Relaxed point defects in Tl2In2S3Se (Fmm2)

Each is one defect in a periodic cell, named by the atoms that it adds and removes. Nearby atoms may have rearranged, and its site needn't be the most stable one. Unless it was free, the lattice is the bulk crystal's, which may come from another functional.

Tl in place of one Se atom (In12S18Se5Tl13, charge +3), loosely relaxed in r2SCAN+rVV10:
48
Lattice="0 0 -11.09 11.1675 0 0 0 -10.0678 -5.545" pbc="T T T"
Se -0.001 -6.791 -14.471
Tl 3.035 -8.376 -13.975
Tl 8.153 -8.411 -14.036
Tl 2.796 -5.076 -13.585
Tl 8.363 -5.087 -13.591
S 11.155 -10.048 -13.117
S 5.591 -6.658 -12.899
S 0.031 -3.313 -12.686
In 11.162 -7.986 -11.903
In 5.565 -8.44 -11.161
In 5.594 -1.72 -11.216
S 3.721 -3.358 -11.054
S 7.47 -3.352 -11.092
S 1.857 -6.67 -11.021
S 9.284 -6.668 -11.029
In 5.596 -5.016 -10.996
In 11.153 -5.005 -10.85
In 0.036 -1.645 -10.814
Se 5.583 -0.007 -9.242
Se 5.567 -6.815 -9.089
Se 11.152 -3.315 -8.859
Tl 8.233 -8.336 -8.577
Tl 2.848 -8.347 -8.528
Tl 8.105 -1.759 -8.368
Tl 3.024 -1.708 -8.425
Tl 8.387 -5.073 -7.968
Tl 2.807 -5.028 -7.985
S 5.582 -3.431 -7.301
S 0.004 -6.634 -7.203
In 0.007 -2.009 -6.285
S 9.389 -10.052 -5.688
In 5.569 -8.368 -5.716
S 1.872 -10.056 -5.606
In 5.539 -1.665 -5.55
S 3.678 -0.008 -5.598
S 7.438 -0.029 -5.595
S 3.703 -6.732 -5.534
S 7.454 -6.745 -5.499
In 0.05 -8.367 -5.437
In 5.588 -5.093 -5.408
S 1.86 -3.333 -5.391
S 9.314 -3.348 -5.422
In 0.014 -5.014 -5.303
Se 5.573 -3.32 -3.5
Tl 8.139 -1.754 -2.829
Tl 11.05 -0.222 -2.775
Tl 2.943 -1.738 -2.735
S 5.576 -0.012 -1.964

Tl in place of one Se atom (In12S18Se5Tl13, charge -1), relaxed in r2SCAN+rVV10:
48
Lattice="0 0 -11.09 11.1675 0 0 0 -10.0678 -5.545" pbc="T T T"
S 1.874 -10.056 -16.513
Se 11.163 -6.665 -14.671
Tl 8.526 -8.392 -13.777
Tl 2.791 -5.106 -13.809
Tl 8.371 -5.094 -13.844
Tl 2.565 -8.431 -13.704
S 5.575 -6.682 -12.968
In 5.565 -8.413 -11.187
S 1.849 -6.68 -11.184
S 9.209 -6.635 -11.163
In 11.131 -5.085 -11.16
S 7.442 -10.051 -11.07
In 5.594 -5.016 -11.114
S 3.723 -3.367 -11.091
S 7.439 -3.336 -11.13
In 5.563 -1.692 -11.068
In 11.154 -1.643 -11.047
In 11.086 -8.419 -10.872
S 9.261 0 -10.925
Se 5.551 -6.771 -9.142
Se 0.013 -3.432 -9.134
Se 5.591 -0.038 -9.062
Tl 11.132 -10.017 -8.45
Tl 8.247 -8.307 -8.316
Tl 2.735 -5.067 -8.333
Tl 8.41 -4.94 -8.291
Tl 2.701 -1.663 -8.305
Tl 2.939 -8.47 -8.23
Tl 8.561 -1.623 -8.166
S 5.574 -10.048 -7.361
S 11.153 -6.681 -7.368
S 5.593 -3.372 -7.422
S 11.15 -0.007 -7.401
S 3.724 -6.767 -5.573
S 7.45 -6.722 -5.555
In 5.565 -5.074 -5.607
In 0.022 -4.96 -5.585
S 2.006 -3.475 -5.65
S 9.318 -3.353 -5.577
In 5.603 -1.673 -5.617
In 5.605 -8.395 -5.458
In 11.143 -8.404 -5.537
S 3.724 -0.029 -5.53
In 0.142 -1.633 -5.343
Se 5.616 -3.357 -3.615
Tl 2.684 -1.889 -2.976
Tl 8.327 -1.77 -2.784
S 11.125 -3.31 -1.825

Tl in place of one Se atom (In12S18Se5Tl13, charge -3), relaxed in r2SCAN+rVV10:
48
Lattice="0 0 -11.09 11.1675 0 0 0 -10.0678 -5.545" pbc="T T T"
Se 11.161 -6.759 -14.775
Tl 8.566 -8.466 -13.761
Tl 2.553 -8.391 -13.766
S 5.552 -6.674 -12.973
In 5.545 -8.395 -11.172
S 1.864 -6.648 -11.211
S 9.224 -6.599 -11.191
In 11.152 -5.074 -11.181
In 5.584 -4.988 -11.152
S 3.745 -3.311 -11.101
In 5.66 -1.692 -11.054
S 7.409 -10.054 -11.049
S 7.488 -3.367 -11.042
In 11.155 -1.65 -11.024
S 1.887 -0.022 -10.859
In 11.071 -8.426 -10.82
S 9.231 -0.06 -10.841
Se 5.618 -6.709 -9.188
Se 0.001 -3.447 -9.122
Se 5.577 -0.038 -9.052
Tl 11.134 -10.057 -8.462
Tl 2.548 -8.171 -8.497
Tl 8.357 -5.137 -8.429
Tl 2.878 -5.023 -8.394
Tl 8.276 -8.531 -8.299
Tl 2.685 -1.695 -8.237
Tl 8.534 -1.736 -8.14
S 11.13 -6.651 -7.446
S 5.623 -3.342 -7.385
S 5.604 -10.037 -7.319
S 11.166 -0.049 -7.3
In 11.122 -8.488 -5.721
In 5.584 -5.063 -5.575
In 0.042 -4.993 -5.628
S 1.963 -3.444 -5.597
S 9.297 -3.44 -5.588
In 5.525 -8.38 -5.463
S 3.698 -6.709 -5.498
S 7.41 -6.745 -5.543
In 5.558 -1.675 -5.535
S 3.705 -0.01 -5.517
In 0.086 -1.665 -5.233
Se 5.538 -3.398 -3.572
Tl 8.36 -5.121 -2.852
Tl 2.768 -4.925 -2.878
Tl 8.587 -1.906 -2.896
Tl 2.86 -1.487 -2.631
S 0.035 -3.292 -1.818

Tl in place of one Se atom (In12S18Se5Tl13, charge +2, atomic moments summing to 0.6 μB), relaxed in r2SCAN+rVV10:
48
Lattice="0 0 -11.09 11.1675 0 0 0 -10.0678 -5.545" pbc="T T T"
Se 11.163 -6.74 -14.466
Tl 8.317 -8.459 -13.906
Tl 2.863 -8.395 -13.782
Tl 2.773 -5.077 -13.652
Tl 8.31 -5.15 -13.65
S 11.162 -9.912 -13.003
S 5.564 -6.649 -12.896
S 0.006 -3.32 -12.793
In 5.588 -1.681 -11.22
S 3.721 -10.057 -11.113
S 7.468 -10.062 -11.123
In 5.606 -8.405 -11.136
In 11.136 -5.087 -11.054
S 3.708 -3.319 -11.087
S 7.445 -3.335 -11.121
In 11.126 -8.379 -11.014
S 1.855 -6.688 -11.033
S 9.248 -6.684 -11.025
In 5.562 -4.994 -11.014
In 0.024 -1.649 -10.936
Se 5.585 -0.013 -9.198
Se 5.565 -6.764 -9.082
Se 11.143 -3.345 -8.995
Tl 2.921 -8.309 -8.452
Tl 3.018 -1.687 -8.491
Tl 8.222 -8.357 -8.422
Tl 8.123 -1.762 -8.438
Tl 8.415 -5.076 -8.071
Tl 2.721 -5.016 -8.044
S 5.574 -10.021 -7.476
S 5.579 -3.38 -7.361
S 11.159 -6.683 -7.237
In 11.164 -2.051 -6.495
S 1.873 -10.05 -5.574
S 9.358 -10.041 -5.626
In 5.553 -8.346 -5.616
In 5.59 -1.641 -5.592
S 3.689 -6.705 -5.53
S 7.437 -6.716 -5.497
In 5.57 -5.063 -5.494
S 1.836 -3.347 -5.489
S 9.312 -3.344 -5.512
In 0.04 -8.36 -5.392
In 11.151 -5.039 -5.314
Se 5.595 -3.304 -3.552
Tl 8.265 -1.789 -2.847
Tl 2.971 -1.748 -2.846
Tl 0.038 -0.144 -2.844

Tl in place of one Se atom (In12S18Se5Tl13, charge -2, atomic moments summing to 0.4 μB), relaxed in r2SCAN+rVV10:
48
Lattice="0 0 -11.09 11.1675 0 0 0 -10.0678 -5.545" pbc="T T T"
Se 11.148 -6.735 -14.765
Tl 8.377 -5.174 -13.914
Tl 8.552 -8.483 -13.775
Tl 2.563 -8.342 -13.716
S 5.571 -6.695 -12.986
In 5.562 -8.408 -11.182
S 1.882 -6.657 -11.185
S 9.256 -6.61 -11.194
In 0.007 -5.067 -11.171
In 5.592 -5.014 -11.16
S 7.484 -3.377 -11.076
S 3.769 -3.323 -11.09
In 5.669 -1.692 -11.017
In 11.149 -1.652 -11.01
S 1.879 -0.02 -10.885
S 9.246 -0.032 -10.851
In 11.098 -8.42 -10.822
Se 5.578 -6.732 -9.177
Se 0.006 -3.445 -9.111
Se 5.582 -0.014 -9.042
Tl 11.103 -10.054 -8.451
Tl 2.609 -8.193 -8.501
Tl 8.389 -5.112 -8.466
Tl 2.867 -4.919 -8.372
Tl 8.211 -8.512 -8.197
Tl 2.674 -1.597 -8.249
Tl 8.541 -1.727 -8.114
S 0.001 -6.656 -7.455
S 5.608 -3.352 -7.397
S 0.008 -0.05 -7.316
In 11.144 -8.461 -5.691
S 7.388 -6.78 -5.564
In 5.573 -5.074 -5.598
In 0.053 -4.989 -5.648
S 1.972 -3.437 -5.594
S 9.299 -3.445 -5.596
In 5.551 -1.675 -5.564
In 5.47 -8.39 -5.465
S 3.671 -6.699 -5.547
S 3.704 -0.004 -5.518
S 7.413 -0.005 -5.497
In 0.085 -1.674 -5.243
Se 5.577 -3.386 -3.593
Tl 2.736 -4.943 -2.897
Tl 8.509 -1.926 -2.928
Tl 2.887 -1.558 -2.605
S 0.044 -3.292 -1.812
S 5.56 -0.003 -1.779

Tl in place of one In atom (In11S18Se6Tl13, charge -2), relaxed in r2SCAN+rVV10:
48
Lattice="0 0 -11.09 11.1675 0 0 0 -10.0678 -5.545" pbc="T T T"
Se 0.068 -6.557 -14.609
Tl 8.498 -8.503 -14.112
Tl 2.565 -8.26 -14.143
Tl 8.561 -5.127 -13.806
S 5.534 -6.762 -13.017
S 11.162 -3.276 -12.843
In 5.468 -8.458 -11.214
In 5.555 -5.12 -11.165
S 7.388 -10.06 -11.076
In 0.034 -8.36 -11.101
S 1.917 -6.727 -11.125
S 9.371 -6.675 -11.061
In 0.104 -5.014 -11.052
S 3.79 -3.362 -11.067
S 1.803 -0.018 -11.076
S 7.458 -3.568 -11.038
In 5.753 -1.773 -11.008
In 11.048 -1.55 -10.987
S 8.795 -0.557 -10.842
Se 5.567 -6.814 -9.168
Se 11.107 -10.043 -9.093
Se 0.082 -3.303 -9.087
Se 5.567 -0.027 -9.082
Tl 8.19 -8.465 -8.447
Tl 8.643 -5.121 -8.312
Tl 2.968 -4.793 -8.328
Tl 2.762 -1.476 -8.32
Tl 2.593 -8.193 -8.172
Tl 8.326 -1.829 -8.132
S 0.329 -6.264 -7.713
S 5.606 -3.358 -7.304
S 11.149 -0.019 -7.345
Tl 10.593 -8.336 -5.948
S 7.464 -6.777 -5.575
In 0.225 -5.036 -5.601
In 5.575 -8.425 -5.542
S 3.763 -6.719 -5.547
In 5.65 -5.074 -5.505
S 9.434 -3.45 -5.482
S 1.985 -3.259 -5.481
In 0.042 -1.713 -5.484
In 5.53 -1.681 -5.451
S 3.654 -0.064 -5.523
Se 5.648 -3.41 -3.516
Tl 2.718 -4.854 -2.765
Tl 8.405 -1.776 -2.586
Tl 2.799 -1.503 -2.429
S 5.612 -0.084 -1.786

Tl in place of one In atom (In11S18Se6Tl13, charge -1, atomic moments summing to 0.7 μB), relaxed in r2SCAN+rVV10:
48
Lattice="0 0 -11.09 11.1675 0 0 0 -10.0678 -5.545" pbc="T T T"
Se 0.029 -6.611 -14.647
Tl 2.63 -8.275 -14.08
Tl 8.413 -8.434 -13.963
Tl 8.539 -5.062 -13.838
S 5.57 -6.735 -13.005
S 0.009 -3.328 -12.864
In 5.474 -8.441 -11.204
In 5.616 -5.074 -11.163
S 7.384 -10.059 -11.082
In 0.022 -8.374 -11.099
S 1.906 -6.745 -11.11
S 9.333 -6.708 -11.082
In 0.067 -5.062 -11.073
S 3.767 -3.397 -11.069
S 1.861 -0.071 -11.062
S 7.476 -3.436 -11.049
In 5.651 -1.745 -11.037
In 11.133 -1.648 -10.987
S 9.021 -0.358 -10.947
Se 5.58 -6.784 -9.172
Se 11.133 -10.049 -9.085
Se 0.055 -3.395 -9.072
Se 5.572 -0.02 -9.091
Tl 8.235 -8.445 -8.427
Tl 8.496 -5.079 -8.351
Tl 2.937 -4.854 -8.316
Tl 2.764 -1.521 -8.254
Tl 2.646 -8.217 -8.239
Tl 8.349 -1.755 -8.146
S 0.113 -6.411 -7.619
S 11.155 -0.022 -7.351
S 5.591 -3.352 -7.318
Tl 10.847 -8.399 -5.795
S 7.481 -6.773 -5.567
In 0.121 -5.009 -5.597
In 5.582 -8.406 -5.547
S 3.759 -6.712 -5.545
In 5.658 -5.074 -5.515
S 9.368 -3.391 -5.495
S 1.939 -3.299 -5.497
In 0.032 -1.706 -5.487
In 5.526 -1.678 -5.459
S 3.651 -0.047 -5.515
Se 5.635 -3.407 -3.521
Tl 2.764 -4.898 -2.78
Tl 8.409 -1.73 -2.628
Tl 2.795 -1.545 -2.509
S 5.593 -0.052 -1.804

In in place of one S atom (In13S17Se6Tl12, charge +1), loosely relaxed in r2SCAN+rVV10:
48
Lattice="0 0 -11.09 11.1675 0 0 0 -10.0678 -5.545" pbc="T T T"
S 9.8 -10.053 -16.611
Se 0.02 -6.661 -14.715
Tl 8.641 -8.409 -14.117
Tl 8.228 -5.085 -13.824
Tl 2.643 -5.039 -13.836
Tl 2.732 -8.386 -13.655
S 5.521 -6.747 -12.978
S 11.018 -3.438 -12.978
In 5.782 -8.418 -11.164
S 1.758 -6.738 -11.183
S 7.617 -10.054 -11.079
In 11.039 -8.4 -11.097
S 9.167 -6.79 -11.079
In 5.483 -5.092 -11.115
In 10.998 -5.11 -11.144
S 7.388 -3.412 -11.091
In 0.405 -1.821 -11.114
S 3.658 -3.44 -10.992
In 5.528 -1.811 -10.881
Se 5.593 -6.805 -9.119
Se 11.156 -3.491 -9.116
Se 5.646 -0.037 -8.97
Tl 2.787 -8.239 -8.725
Tl 8.227 -4.985 -8.393
Tl 8.568 -1.654 -8.383
Tl 2.669 -5.05 -8.288
Tl 8.452 -8.374 -8.051
Tl 2.833 -1.73 -8.078
S 11.04 -6.539 -7.496
S 5.552 -3.286 -7.395
S 0.027 0.001 -7.398
S 4.933 -10.038 -7.018
In 0.415 -8.238 -5.716
In 5.526 -4.972 -5.557
In 10.982 -4.959 -5.588
S 1.784 -3.344 -5.576
S 7.4 -6.669 -5.542
S 9.185 -3.265 -5.503
In 11.086 -1.672 -5.548
In 5.796 -1.638 -5.547
S 3.842 -0.018 -5.533
S 3.684 -6.619 -5.429
In 5.539 -8.266 -5.27
Se 5.603 -3.305 -3.546
Se 0.021 -0.005 -3.544
Tl 2.793 -1.838 -3.201
Tl 8.565 -1.67 -2.549
In 2.534 -0.011 -0.415

In in place of one S atom (In13S17Se6Tl12, charge +3), loosely relaxed in r2SCAN+rVV10:
48
Lattice="0 0 -11.09 11.1675 0 0 0 -10.0678 -5.545" pbc="T T T"
Se 0.06 -6.742 -14.724
Tl 8.609 -5.052 -13.871
Tl 2.644 -8.348 -13.735
Tl 8.28 -8.371 -13.518
S 11.117 -10.051 -12.885
S 5.592 -6.727 -12.94
In 10.161 -2.112 -11.158
S 7.275 -10.035 -11.064
In 5.353 -8.4 -11.087
S 2.001 -6.82 -11.058
S 9.424 -6.667 -11.065
In 0.247 -5.096 -11.145
In 5.725 -5.041 -11.136
S 7.686 -3.357 -11.105
S 3.93 -3.32 -11.097
In 5.875 -1.719 -11.06
In 2.937 -0.267 -11.113
S 8.957 -0.015 -11.089
In 0.034 -8.396 -11.015
Se 0.02 -3.372 -9.158
Se 5.568 -6.699 -9.12
Se 5.479 -0.038 -9.096
Tl 8.18 -8.402 -8.571
Tl 8.609 -5.06 -8.352
Tl 3.072 -4.906 -8.377
Tl 2.615 -8.205 -8.263
Tl 2.539 -1.675 -8.095
Tl 8.303 -1.695 -8
S 11.14 -6.646 -7.408
S 5.636 -3.325 -7.414
S 5.391 -10.048 -7.262
In 10.145 -7.98 -5.6
In 0.21 -4.968 -5.565
In 5.781 -5.014 -5.604
In 5.411 -1.672 -5.572
In 5.754 -8.348 -5.456
S 7.643 -6.765 -5.542
S 3.906 -6.678 -5.513
S 9.389 -3.417 -5.519
S 1.962 -3.217 -5.532
In 11.135 -1.656 -5.486
S 3.538 -0.036 -5.498
Se 5.625 -3.375 -3.587
Se 11.127 -0.011 -3.463
Tl 8.262 -1.682 -3.082
Tl 2.642 -1.742 -2.935
Tl 3.083 -5.065 -2.834
S 0.025 -3.39 -1.886

In in place of one S atom (In13S17Se6Tl12, charge -1), relaxed in r2SCAN+rVV10:
48
Lattice="0 0 -11.09 11.1675 0 0 0 -10.0678 -5.545" pbc="T T T"
S 9.359 -10.059 -16.608
Se 11.095 -6.672 -14.629
Tl 8.469 -8.325 -14.045
Tl 8.404 -4.92 -13.779
Tl 2.802 -8.384 -13.631
S 5.539 -6.744 -12.962
S 11.098 -3.421 -12.953
S 3.797 -10.041 -11.082
In 5.759 -8.421 -11.144
In 11.105 -8.399 -11.072
S 1.842 -6.769 -11.101
S 9.262 -6.748 -11.083
In 11.129 -5.086 -11.136
In 5.482 -5.05 -11.128
S 3.603 -3.452 -11.107
S 7.292 -3.331 -11.082
In 0.218 -1.658 -11.061
In 5.385 -1.661 -11.149
Se 5.618 -6.758 -9.143
Se 11.103 -3.495 -9.091
Se 5.662 -0.03 -9.087
Tl 8.423 -1.606 -8.482
Tl 3.063 -8.43 -8.441
Tl 8.306 -4.943 -8.392
Tl 2.765 -1.802 -8.296
Tl 2.553 -5.162 -8.226
Tl 8.523 -8.306 -8.088
S 5.803 -10.017 -7.419
S 11.04 -6.603 -7.402
S 5.519 -3.318 -7.408
S 0.02 -0.013 -7.369
In 2.562 -10.057 -5.636
In 0.249 -8.41 -5.587
S 3.753 -6.713 -5.551
In 5.551 -5.015 -5.572
In 5.671 -1.66 -5.567
S 7.545 -0.04 -5.557
In 5.634 -8.372 -5.526
S 7.444 -6.648 -5.523
In 11.01 -5.007 -5.529
S 1.779 -3.358 -5.545
S 9.196 -3.315 -5.51
In 11.067 -1.698 -5.533
Se 5.517 -3.33 -3.572
Se 0.051 -0.019 -3.537
Tl 2.636 -5.056 -2.862
Tl 2.755 -1.768 -2.846
Tl 8.374 -1.602 -2.553

In in place of one S atom (In13S17Se6Tl12, charge -3), loosely relaxed in r2SCAN+rVV10:
48
Lattice="0 0 -11.09 11.1675 0 0 0 -10.0678 -5.545" pbc="T T T"
Se 11.128 -6.738 -14.739
Se 5.771 -9.907 -14.647
Tl 2.836 -8.374 -14.2
Tl 8.55 -8.331 -13.998
Tl 8.393 -4.935 -13.755
Tl 2.765 -5.367 -13.728
S 5.761 -6.563 -12.951
S 10.961 -3.453 -12.807
S 3.79 -10.005 -11.173
In 5.698 -8.36 -11.248
In 5.006 -1.464 -11.172
S 7.514 -10.052 -11.109
In 0.034 -8.409 -11.136
S 9.285 -6.793 -11.092
In 5.568 -4.952 -11.064
S 7.115 -3.035 -11.054
In 2.459 -0.138 -11.101
S 1.848 -6.74 -10.994
In 11.138 -5.11 -10.981
S 3.519 -3.617 -10.989
In 0.176 -1.681 -10.951
Se 5.657 -6.746 -9.178
Se 11.072 -3.486 -8.977
Tl 3.001 -8.718 -8.478
Tl 8.258 -1.606 -8.512
Tl 8.505 -8.345 -8.338
Tl 8.296 -4.943 -8.272
Tl 2.673 -5.149 -8.227
Tl 2.722 -1.696 -8.176
S 5.881 -9.907 -7.508
S 11.053 -6.571 -7.478
S 0.013 -0.029 -7.413
S 5.564 -3.28 -7.339
In 0.317 -8.423 -5.783
In 5.844 -8.315 -5.63
S 3.875 -6.739 -5.635
In 11.015 -5.012 -5.566
S 1.733 -3.375 -5.568
In 11.032 -1.722 -5.583
S 9.435 -10.003 -5.549
S 7.579 -6.542 -5.539
In 5.613 -4.981 -5.514
S 9.163 -3.35 -5.486
In 5.632 -1.603 -5.49
Se 0.025 -0.047 -3.599
Se 5.568 -3.314 -3.528
Tl 2.475 -2.212 -2.562
Tl 8.351 -1.62 -2.419

In in place of one S atom (In13S17Se6Tl12, charge +2, atomic moments summing to 0.6 μB), relaxed in r2SCAN+rVV10:
48
Lattice="0 0 -11.09 11.1675 0 0 0 -10.0678 -5.545" pbc="T T T"
Se 0.068 -6.709 -14.708
Tl 8.58 -8.379 -14.016
Tl 8.236 -5.07 -13.82
Tl 2.804 -8.368 -13.619
S 5.529 -6.736 -12.951
S 11.107 -3.445 -12.986
In 5.763 -8.419 -11.134
In 11.039 -8.415 -11.113
S 1.792 -6.774 -11.148
S 9.196 -6.769 -11.091
In 5.455 -5.058 -11.113
In 11.054 -5.116 -11.129
S 7.414 -3.441 -11.096
In 0.185 -1.806 -11.133
S 3.645 -3.36 -10.98
In 5.594 -1.812 -10.845
Se 5.548 -6.777 -9.115
Se 0 -3.448 -9.126
Se 5.682 -0.043 -8.946
Tl 2.763 -8.208 -8.745
Tl 8.211 -4.964 -8.416
Tl 8.539 -1.653 -8.259
Tl 8.416 -8.337 -8.15
Tl 2.714 -4.997 -8.241
Tl 2.835 -1.669 -8.115
S 11.069 -6.573 -7.485
S 5.553 -3.324 -7.398
S 0.02 -0.017 -7.404
S 5.03 -10.054 -7.005
In 0.231 -8.267 -5.704
In 5.522 -5.019 -5.565
In 11.039 -4.98 -5.569
S 1.824 -3.348 -5.573
In 5.758 -1.661 -5.565
S 9.671 -10.05 -5.539
S 7.415 -6.678 -5.526
S 9.228 -3.299 -5.489
In 11.117 -1.686 -5.55
S 3.824 -0.02 -5.523
S 7.592 -0.002 -5.505
S 3.671 -6.688 -5.429
In 5.573 -8.28 -5.245
Se 5.58 -3.329 -3.563
Se 0 -0.012 -3.554
Tl 2.827 -1.8 -3.212
Tl 2.7 -5.026 -2.776
Tl 8.489 -1.671 -2.707
In 2.596 0 -0.54

In in place of one S atom (In13S17Se6Tl12, charge -2, atomic moments summing to 0.5 μB), relaxed in r2SCAN+rVV10:
48
Lattice="0 0 -11.09 11.1675 0 0 0 -10.0678 -5.545" pbc="T T T"
Se 11.138 -6.708 -14.69
Se 5.757 -9.953 -14.633
Tl 2.93 -8.387 -14.084
Tl 8.528 -8.3 -13.997
Tl 2.706 -5.213 -13.773
Tl 8.415 -4.901 -13.739
S 5.671 -6.645 -12.964
S 11.032 -3.48 -12.863
In 5.725 -8.393 -11.209
S 3.78 -10.011 -11.14
In 0.039 -8.429 -11.144
S 9.313 -6.802 -11.087
In 5.526 -4.994 -11.096
S 3.506 -3.604 -11.057
S 7.122 -3.109 -11.054
In 5.06 -1.515 -11.142
In 2.483 -0.111 -11.13
S 1.867 -6.763 -11.047
In 11.161 -5.117 -11.008
In 0.171 -1.702 -11.004
Se 5.651 -6.753 -9.167
Se 11.072 -3.489 -9.008
Tl 3.021 -8.573 -8.488
Tl 8.297 -1.589 -8.508
Tl 8.546 -8.302 -8.278
Tl 8.273 -4.916 -8.309
Tl 2.671 -5.143 -8.209
Tl 2.683 -1.727 -8.194
S 5.832 -9.953 -7.485
S 11.079 -6.602 -7.45
S 5.532 -3.309 -7.351
S 0.02 -0.046 -7.424
In 0.313 -8.405 -5.683
In 5.824 -8.339 -5.609
S 3.857 -6.758 -5.59
In 11.02 -5.02 -5.558
In 11.026 -1.716 -5.57
S 7.52 -0.027 -5.561
S 9.434 -10.019 -5.533
S 7.554 -6.564 -5.537
In 5.597 -4.998 -5.509
S 1.74 -3.366 -5.548
S 9.175 -3.355 -5.5
In 5.62 -1.629 -5.511
Se 0.025 -0.037 -3.579
Se 5.523 -3.317 -3.527
Tl 2.522 -2.012 -2.68
Tl 8.31 -1.585 -2.464

In in place of one Se atom (In13S18Se5Tl12, charge +1), loosely relaxed in r2SCAN+rVV10:
48
Lattice="0 0 -11.09 11.1675 0 0 0 -10.0678 -5.545" pbc="T T T"
Se 11.133 -6.7 -14.703
Tl 8.607 -8.441 -13.482
Tl 2.438 -8.444 -13.433
S 5.604 -6.748 -13.029
S 11.152 -10.025 -12.299
In 11.139 -5.076 -11.252
In 5.602 -4.981 -11.299
In 5.571 -8.396 -11.179
S 3.743 -3.321 -11.153
S 7.486 -3.343 -11.187
S 9.219 -6.634 -11.08
In 0 -1.809 -11.132
S 7.435 -10.057 -11.029
S 1.856 -6.666 -11.037
In 5.638 -1.693 -10.991
In 11.078 -8.235 -10.442
Se 5.542 -6.645 -9.228
Se 0.019 -3.397 -9.155
Se 5.599 -0.036 -9.018
Tl 8.379 -4.953 -8.535
Tl 2.792 -4.947 -8.534
Tl 3.041 -8.311 -8.356
Tl 8.041 -8.291 -8.264
Tl 2.755 -1.642 -8.151
Tl 8.546 -1.66 -8.038
S 0.028 -6.601 -7.477
S 5.595 -3.266 -7.499
S 5.572 -10.046 -7.301
S 1.709 -10.065 -6.029
In 5.574 -5.08 -5.794
In 0.024 -4.961 -5.667
In 0.005 -8.258 -5.622
S 3.696 -6.72 -5.644
S 7.426 -6.738 -5.599
S 1.96 -3.415 -5.561
In 5.585 -1.669 -5.605
S 9.295 -3.372 -5.548
S 3.726 -0.015 -5.501
In 5.539 -8.375 -5.381
In 0.083 -1.814 -5.031
Se 5.611 -3.458 -3.695
Tl 2.823 -5.144 -3.008
Tl 8.325 -5.147 -3.014
Tl 8.179 -1.824 -2.853
In 0.018 -0.055 -2.778
Tl 3.071 -1.827 -2.749
S 11.155 -3.413 -1.951
S 9.476 -0.002 -0.535

In in place of one Se atom (In13S18Se5Tl12, charge +3), relaxed in r2SCAN+rVV10:
48
Lattice="0 0 -11.09 11.1675 0 0 0 -10.0678 -5.545" pbc="T T T"
S 2.116 -10.058 -16.493
Se 5.597 -10.034 -14.667
Se 11.129 -6.797 -14.681
Tl 8.16 -8.291 -14.075
Tl 3.105 -8.184 -13.974
Tl 2.656 -4.93 -13.718
Tl 8.487 -4.923 -13.694
S 5.681 -6.73 -12.951
S 0.148 -3.328 -12.665
In 0.024 -7.934 -12.146
S 9.273 -6.708 -11.156
In 5.617 -8.457 -11.146
S 1.83 -6.628 -11.106
In 5.603 -5.06 -11.088
S 7.44 -3.363 -11.06
S 3.704 -3.426 -11.033
In 5.532 -1.765 -10.971
In 11.08 -5.069 -10.726
In 0.405 -1.738 -10.686
Se 5.559 -6.817 -9.121
Se 11.157 -3.401 -8.798
Tl 2.691 -8.238 -8.624
Tl 8.436 -8.208 -8.586
Tl 2.929 -4.882 -8.193
Tl 8.39 -1.557 -8.186
Tl 8.225 -4.922 -8.13
Tl 2.848 -1.547 -8.068
S 0.07 -6.699 -7.37
S 5.627 -3.434 -7.35
S 0.032 -0.163 -7.301
In 5.566 -8.419 -5.683
In 0.288 -8.405 -5.603
S 3.719 -6.762 -5.605
S 7.456 -6.798 -5.57
In 0.009 -4.96 -5.608
In 5.505 -1.703 -5.595
S 3.699 -0.006 -5.565
In 5.604 -5.132 -5.486
S 9.271 -3.384 -5.503
S 7.437 -0.095 -5.518
S 1.834 -3.306 -5.351
In 11.114 -1.664 -5.345
Se 5.464 -3.381 -3.546
Tl 7.671 -1.709 -2.833
Tl 2.914 -1.521 -2.653
In 10.481 -1.052 -2.616
S 5.528 -0.141 -1.862
S 9.705 -0.143 -0.316

In in place of one Se atom (In13S18Se5Tl12, charge -1), relaxed in r2SCAN+rVV10:
48
Lattice="0 0 -11.09 11.1675 0 0 0 -10.0678 -5.545" pbc="T T T"
Se 11.165 -6.749 -14.73
Tl 8.535 -8.397 -13.782
Tl 2.771 -5.123 -13.827
Tl 8.379 -5.104 -13.847
Tl 2.561 -8.451 -13.684
S 5.572 -6.692 -12.947
In 5.568 -8.414 -11.153
S 1.848 -6.663 -11.171
In 11.132 -5.063 -11.151
S 9.22 -6.627 -11.147
In 5.591 -5.021 -11.101
S 3.73 -3.359 -11.09
S 7.443 -3.343 -11.119
In 5.579 -1.69 -11.068
In 11.161 -1.632 -11.061
S 7.447 -10.05 -11.049
In 11.094 -8.379 -10.853
S 1.899 -0.011 -10.919
S 9.252 -0.02 -10.873
Se 5.55 -6.766 -9.119
Se 0.014 -3.405 -9.133
Se 5.598 -0.044 -9.05
In 11.151 -9.997 -8.543
Tl 8.29 -8.319 -8.278
Tl 2.737 -5.055 -8.342
Tl 8.406 -4.941 -8.309
Tl 2.722 -1.677 -8.306
Tl 2.907 -8.474 -8.166
Tl 8.552 -1.627 -8.177
S 5.579 -10.041 -7.355
S 0.005 -6.607 -7.424
S 5.603 -3.362 -7.41
S 11.153 -0.009 -7.314
In 11.149 -8.447 -5.691
S 3.727 -6.761 -5.565
In 5.57 -5.067 -5.6
In 0.021 -4.976 -5.568
S 1.973 -3.438 -5.594
In 5.61 -1.672 -5.594
S 7.449 -6.724 -5.546
S 9.314 -3.365 -5.543
S 3.729 -0.032 -5.502
In 5.604 -8.396 -5.443
In 0.107 -1.656 -5.306
Se 5.617 -3.363 -3.592
Tl 2.711 -1.863 -2.911
Tl 8.386 -1.761 -2.782
S 11.136 -3.306 -1.831
